Relaxed structures from a DFT study of N2O adsorbed on amorphous SiO2 with 4.1 Si-CH3 per nm²

They can include metastable forms and reference structures, such as a clean host or a free molecule. Learned potentials proposed many of the starting structures, and made any amorphous part.

A slab (C6H24N2O55Si29), relaxed in r2SCAN+rVV10 with the first 34 atoms held:
116
Lattice="12.0481 0 0 -0.1842 12.0409 0 0 0 28" pbc="T T F"
H 6.495 8.504 5
H 1.397 2.37 5.221
H 5.891 4.253 5.189
H 11.44 11.547 5.236
O 0.269 11.591 5.618
O 0.771 2.226 5.933
O 8.161 3.645 6.092
H 10.633 4.226 6.212
Si 6.606 3.958 6.436
Si 6.571 8.685 6.449
Si 0.771 0.764 6.654
O 7.192 10.182 6.744
H 2.94 4.14 6.884
Si 9.444 3.98 7.027
O 5.941 2.668 7.147
O 7.549 7.546 7.092
O 5.076 8.57 7.086
O 2.237 0.405 7.21
O 6.488 5.182 7.481
O 9.145 0.083 7.704
O 11.695 0.874 7.784
O 9.067 5.368 7.81
O 3.884 10.753 7.875
O 9.703 2.679 7.951
Si 7.654 6.183 7.968
Si 7.948 10.878 8
Si 3.326 0.06 8.346
Si 10.2 1.178 8.301
Si 4.285 9.267 8.312
O 8.806 9.659 8.647
O 2.967 8.441 8.835
O 6.863 11.426 9.101
O 5.329 9.28 9.562
O 2.308 11.819 9.685
Si 2.999 4.308 8.335
O 2.998 5.902 8.477
O 4.469 1.164 8.659
Si 5.357 2.518 8.666
O 4.365 3.743 8.986
O 1.778 3.64 9.172
O 7.331 6.457 9.527
Si 2.853 7.03 9.594
O 6.516 2.625 9.81
O 10.337 1.084 9.901
Si 9.223 9.487 10.204
O 1.425 6.808 10.337
O 10.703 10.05 10.437
O 11.711 3.268 10.585
O 4.147 7.032 10.586
Si 1.28 3.342 10.686
O 9.045 7.976 10.716
Si 7.105 11.458 10.711
O 9.023 3.143 10.812
Si 10.441 2.33 10.935
Si 4.984 8.4 10.918
Si 7.576 2.411 11.02
Si 7.707 7.088 10.963
Si 2.025 0.32 11.129
O 7.924 0.843 11.061
O 8.203 10.357 11.093
O 1.981 1.958 11.21
O 0.338 11.862 11.356
O 6.426 7.96 11.514
O 1.655 4.592 11.693
Si 11.456 10.614 11.748
O 5.884 11.225 11.743
Si 1.171 6.157 11.808
O 3.972 9.255 11.849
O 8.07 5.988 12.067
O 0.338 9.366 12.189
O 2.797 11.674 12.249
O 10.732 1.769 12.41
O 11.72 6.208 12.438
O 7.069 2.734 12.531
O 1.953 7.205 12.798
Si 3.383 10.312 12.932
O 10.41 11.195 12.861
O 4.203 3.226 13.158
H 10.407 4.317 13.171
H 8.936 3.439 13.295
Si 1.163 8.555 13.322
Si 5.992 11.201 13.404
Si 10.311 0.651 13.507
Si 8.572 5.836 13.621
H 7.093 9.084 13.727
H 8.311 10.347 13.703
O 8.746 0.965 13.842
N 3.267 2.849 13.766
C 9.488 4.24 13.752
O 6.193 0.687 13.918
Si 7.343 1.816 13.886
O 2.268 9.586 13.862
O 4.564 10.667 13.946
Si 11.324 6.651 14
O 9.73 6.953 14.002
C 7.311 10.103 14.05
N 2.373 2.49 14.349
H 6.298 5.414 14.429
O 0.058 8.047 14.382
H 6.73 7.114 14.589
C 7.103 6.095 14.71
H 0.325 0.644 14.827
H 9.751 3.967 14.772
H -0.034 4.396 14.834
C 11.314 0.804 15.036
H 7.295 10.126 15.142
C -0.081 5.413 15.22
H 11.208 1.793 15.486
C 7.126 2.75 15.455
H 6.121 3.176 15.48
H 0.93 5.715 15.5
H 7.838 3.543 15.649
H 11.001 0.06 15.771
H 7.332 5.949 15.767
H 11.369 5.405 16.134
H 7.19 2.022 16.267

A slab (C6H24N2O55Si29), relaxed in r2SCAN+rVV10 with the first 34 atoms held:
116
Lattice="12.0481 0 0 -0.1842 12.0409 0 0 0 28" pbc="T T F"
H 6.495 8.504 5
H 1.397 2.37 5.221
H 5.891 4.253 5.189
H 11.44 11.547 5.236
O 0.269 11.591 5.618
O 0.771 2.226 5.933
O 8.161 3.645 6.092
H 10.633 4.226 6.212
Si 6.606 3.958 6.436
Si 6.571 8.685 6.449
Si 0.771 0.764 6.654
O 7.192 10.182 6.744
H 2.94 4.14 6.884
Si 9.444 3.98 7.027
O 5.941 2.668 7.147
O 7.549 7.546 7.092
O 5.076 8.57 7.086
O 2.237 0.405 7.21
O 6.488 5.182 7.481
O 9.145 0.083 7.704
O 11.695 0.874 7.784
O 9.067 5.368 7.81
O 3.884 10.753 7.875
O 9.703 2.679 7.951
Si 7.654 6.183 7.968
Si 7.948 10.878 8
Si 3.326 0.06 8.346
Si 10.2 1.178 8.301
Si 4.285 9.267 8.312
O 8.806 9.659 8.647
O 2.967 8.441 8.835
O 6.863 11.426 9.101
O 5.329 9.28 9.562
O 2.308 11.819 9.685
Si 2.999 4.308 8.334
O 3 5.903 8.476
O 4.47 1.164 8.659
Si 5.357 2.518 8.666
O 4.363 3.741 8.987
O 1.774 3.644 9.17
O 7.331 6.457 9.527
Si 2.854 7.03 9.593
O 6.515 2.626 9.812
O 10.335 1.083 9.901
Si 9.224 9.487 10.203
O 1.425 6.808 10.334
O 10.704 10.05 10.434
O 11.71 3.265 10.585
O 4.147 7.032 10.586
Si 1.278 3.342 10.684
O 9.045 7.976 10.717
Si 7.105 11.457 10.711
O 9.021 3.141 10.817
Si 10.44 2.327 10.937
Si 4.983 8.4 10.918
Si 7.574 2.411 11.023
Si 7.707 7.089 10.963
Si 2.027 0.323 11.129
O 7.923 0.842 11.06
O 8.204 10.358 11.093
O 1.988 1.961 11.204
O 0.338 11.866 11.355
O 6.426 7.961 11.514
O 1.653 4.593 11.69
Si 11.459 10.615 11.744
O 5.885 11.224 11.744
Si 1.168 6.159 11.804
O 3.971 9.255 11.848
O 8.069 5.989 12.068
O 0.344 9.368 12.182
O 2.796 11.675 12.25
O 10.734 1.766 12.41
O 11.717 6.211 12.432
O 7.061 2.73 12.533
O 1.951 7.204 12.796
Si 3.383 10.312 12.931
O 10.412 11.191 12.858
H 10.405 4.317 13.162
H 8.934 3.437 13.296
Si 1.163 8.556 13.318
Si 5.993 11.199 13.406
Si 10.311 0.647 13.506
N 4.048 3.363 13.556
Si 8.571 5.835 13.621
C 9.489 4.24 13.748
H 7.089 9.079 13.728
H 8.31 10.339 13.702
O 8.747 0.961 13.836
O 6.196 0.683 13.923
Si 7.344 1.814 13.888
N 3.058 2.936 13.877
O 2.268 9.586 13.862
O 4.564 10.666 13.946
Si 11.323 6.654 13.994
O 9.729 6.952 14.001
C 7.311 10.097 14.05
O 2.017 2.493 14.214
H 6.301 5.408 14.44
O 0.055 8.05 14.376
H 6.73 7.109 14.597
C 7.106 6.091 14.716
H 0.314 0.584 14.842
H 9.757 3.969 14.767
H -0.031 4.399 14.823
C 11.309 0.792 15.039
H 7.296 10.121 15.143
C -0.076 5.414 15.211
H 11.237 1.793 15.47
C 7.139 2.743 15.461
H 6.138 3.178 15.491
H 0.938 5.717 15.483
H 7.86 3.529 15.656
H 10.96 0.075 15.785
H 7.343 5.945 15.771
H 11.382 5.407 16.129
H 7.201 2.011 16.27

A slab (C6H24N2O55Si29), relaxed in r2SCAN+rVV10 with the first 34 atoms held:
116
Lattice="12.0481 0 0 -0.1842 12.0409 0 0 0 28" pbc="T T F"
H 6.495 8.504 5
H 1.397 2.37 5.221
H 5.891 4.253 5.189
H 11.44 11.547 5.236
O 0.269 11.591 5.618
O 0.771 2.226 5.933
O 8.161 3.645 6.092
H 10.633 4.226 6.212
Si 6.606 3.958 6.436
Si 6.571 8.685 6.449
Si 0.771 0.764 6.654
O 7.192 10.182 6.744
H 2.94 4.14 6.884
Si 9.444 3.98 7.027
O 5.941 2.668 7.147
O 7.549 7.546 7.092
O 5.076 8.57 7.086
O 2.237 0.405 7.21
O 6.488 5.182 7.481
O 9.145 0.083 7.704
O 11.695 0.874 7.784
O 9.067 5.368 7.81
O 3.884 10.753 7.875
O 9.703 2.679 7.951
Si 7.654 6.183 7.968
Si 7.948 10.878 8
Si 3.326 0.06 8.346
Si 10.2 1.178 8.301
Si 4.285 9.267 8.312
O 8.806 9.659 8.647
O 2.967 8.441 8.835
O 6.863 11.426 9.101
O 5.329 9.28 9.562
O 2.308 11.819 9.685
Si 3 4.308 8.335
O 3 5.902 8.477
O 4.469 1.164 8.659
Si 5.357 2.517 8.666
O 4.365 3.742 8.986
O 1.777 3.641 9.172
O 7.33 6.456 9.527
Si 2.853 7.03 9.594
O 6.516 2.624 9.811
O 10.337 1.085 9.901
Si 9.222 9.486 10.204
O 1.424 6.808 10.335
O 10.701 10.05 10.438
O 11.711 3.269 10.585
O 4.146 7.033 10.588
Si 1.279 3.343 10.685
O 9.044 7.975 10.716
Si 7.105 11.458 10.711
O 9.022 3.143 10.812
Si 10.441 2.331 10.934
Si 4.983 8.401 10.918
Si 7.577 2.41 11.021
Si 7.705 7.088 10.963
Si 2.024 0.322 11.129
O 7.927 0.842 11.06
O 8.2 10.355 11.093
O 1.981 1.959 11.21
O 0.336 11.864 11.353
O 6.425 7.96 11.514
O 1.655 4.593 11.692
Si 11.456 10.616 11.747
O 5.883 11.229 11.743
Si 1.169 6.159 11.806
O 3.972 9.258 11.848
O 8.067 5.989 12.069
O 0.34 9.369 12.188
O 2.793 11.675 12.251
O 10.732 1.771 12.409
O 11.718 6.21 12.436
O 7.067 2.731 12.531
O 1.952 7.206 12.795
Si 3.382 10.314 12.932
O 10.411 11.196 12.861
O 4.196 3.281 13.18
H 10.405 4.319 13.168
H 8.932 3.442 13.292
Si 1.163 8.557 13.321
Si 5.992 11.202 13.405
Si 10.313 0.653 13.508
Si 8.571 5.838 13.622
C 9.486 4.242 13.75
H 7.094 9.084 13.72
H 8.311 10.349 13.705
O 8.748 0.967 13.843
N 3.249 2.909 13.774
O 6.196 0.687 13.923
Si 7.345 1.817 13.887
O 2.269 9.586 13.863
O 4.563 10.67 13.946
Si 11.323 6.653 13.998
O 9.729 6.956 14
C 7.311 10.102 14.048
N 2.344 2.554 14.342
H 6.297 5.422 14.434
O 0.057 8.049 14.38
H 6.736 7.12 14.598
C 7.106 6.099 14.715
H 0.33 0.644 14.822
H 9.751 3.966 14.769
H -0.037 4.398 14.833
C 11.32 0.806 15.034
H 7.291 10.12 15.141
C -0.084 5.415 15.219
H 11.216 1.795 15.484
C 7.126 2.753 15.454
H 6.126 3.191 15.473
H 0.928 5.716 15.499
H 7.846 3.539 15.653
H 11.008 0.061 15.77
H 7.337 5.948 15.77
H 11.366 5.408 16.133
H 7.177 2.025 16.267

A slab (C6H24N2O55Si29), relaxed in r2SCAN+rVV10 with the first 34 atoms held:
116
Lattice="12.0481 0 0 -0.1842 12.0409 0 0 0 28" pbc="T T F"
H 6.495 8.504 5
H 1.397 2.37 5.221
H 5.891 4.253 5.189
H 11.44 11.547 5.236
O 0.269 11.591 5.618
O 0.771 2.226 5.933
O 8.161 3.645 6.092
H 10.633 4.226 6.212
Si 6.606 3.958 6.436
Si 6.571 8.685 6.449
Si 0.771 0.764 6.654
O 7.192 10.182 6.744
H 2.94 4.14 6.884
Si 9.444 3.98 7.027
O 5.941 2.668 7.147
O 7.549 7.546 7.092
O 5.076 8.57 7.086
O 2.237 0.405 7.21
O 6.488 5.182 7.481
O 9.145 0.083 7.704
O 11.695 0.874 7.784
O 9.067 5.368 7.81
O 3.884 10.753 7.875
O 9.703 2.679 7.951
Si 7.654 6.183 7.968
Si 7.948 10.878 8
Si 3.326 0.06 8.346
Si 10.2 1.178 8.301
Si 4.285 9.267 8.312
O 8.806 9.659 8.647
O 2.967 8.441 8.835
O 6.863 11.426 9.101
O 5.329 9.28 9.562
O 2.308 11.819 9.685
Si 2.996 4.304 8.335
O 2.977 5.898 8.488
O 4.467 1.167 8.658
Si 5.356 2.519 8.665
O 4.367 3.747 8.984
O 1.779 3.623 9.169
O 7.329 6.456 9.527
Si 2.845 7.034 9.598
O 6.514 2.622 9.809
O 10.345 1.086 9.9
Si 9.224 9.483 10.204
O 1.416 6.821 10.351
O 10.705 10.04 10.446
O 11.71 3.281 10.587
O 4.142 7.033 10.587
Si 1.281 3.337 10.686
O 9.043 7.971 10.715
Si 7.107 11.454 10.712
O 9.02 3.136 10.809
Si 10.445 2.333 10.934
Si 4.981 8.401 10.918
Si 7.572 2.404 11.02
Si 7.701 7.088 10.964
Si 2.032 0.318 11.133
O 7.93 0.839 11.055
O 8.206 10.354 11.092
O 1.97 1.952 11.217
O 0.353 11.839 11.366
O 6.423 7.964 11.512
O 1.672 4.595 11.679
O 5.891 11.223 11.749
Si 1.195 6.155 11.819
O 3.971 9.256 11.848
Si 11.457 10.604 11.759
O 8.049 5.992 12.075
O 0.319 9.341 12.212
O 2.812 11.676 12.247
O 10.753 1.769 12.403
O 7.05 2.724 12.527
O 11.761 6.173 12.508
O 1.98 7.211 12.797
Si 3.401 10.321 12.933
O 10.419 11.198 12.87
H 8.912 3.512 13.137
H 10.425 4.332 13.158
Si 1.189 8.557 13.327
Si 6.012 11.198 13.413
Si 10.327 0.661 13.51
Si 8.567 5.843 13.626
C 9.48 4.238 13.692
H 7.118 9.079 13.716
H 8.331 10.349 13.711
O 8.764 0.979 13.832
O 6.22 0.681 13.929
Si 7.358 1.821 13.893
O 2.278 9.6 13.861
O 4.582 10.662 13.949
Si 11.281 6.717 13.993
O 9.708 7.01 13.953
C 7.33 10.096 14.05
O 0.104 8.026 14.406
H 6.322 5.418 14.517
H 1.602 5.182 14.554
H 6.756 7.122 14.638
H 0.612 3.705 14.68
H 9.684 3.857 14.687
H 0.355 0.734 14.803
C 7.136 6.105 14.755
C 11.338 0.825 15.033
C 0.836 4.674 15.137
H 7.309 10.107 15.142
N 11.691 5.508 15.197
H 11.174 1.784 15.53
C 7.149 2.755 15.46
H 6.135 3.156 15.506
H 11.088 0.034 15.743
H 7.848 3.561 15.653
H 7.418 5.971 15.8
H 1.196 4.501 16.15
N 10.804 5.324 16.194
H 7.243 2.026 16.269
O 11.073 4.423 16.969
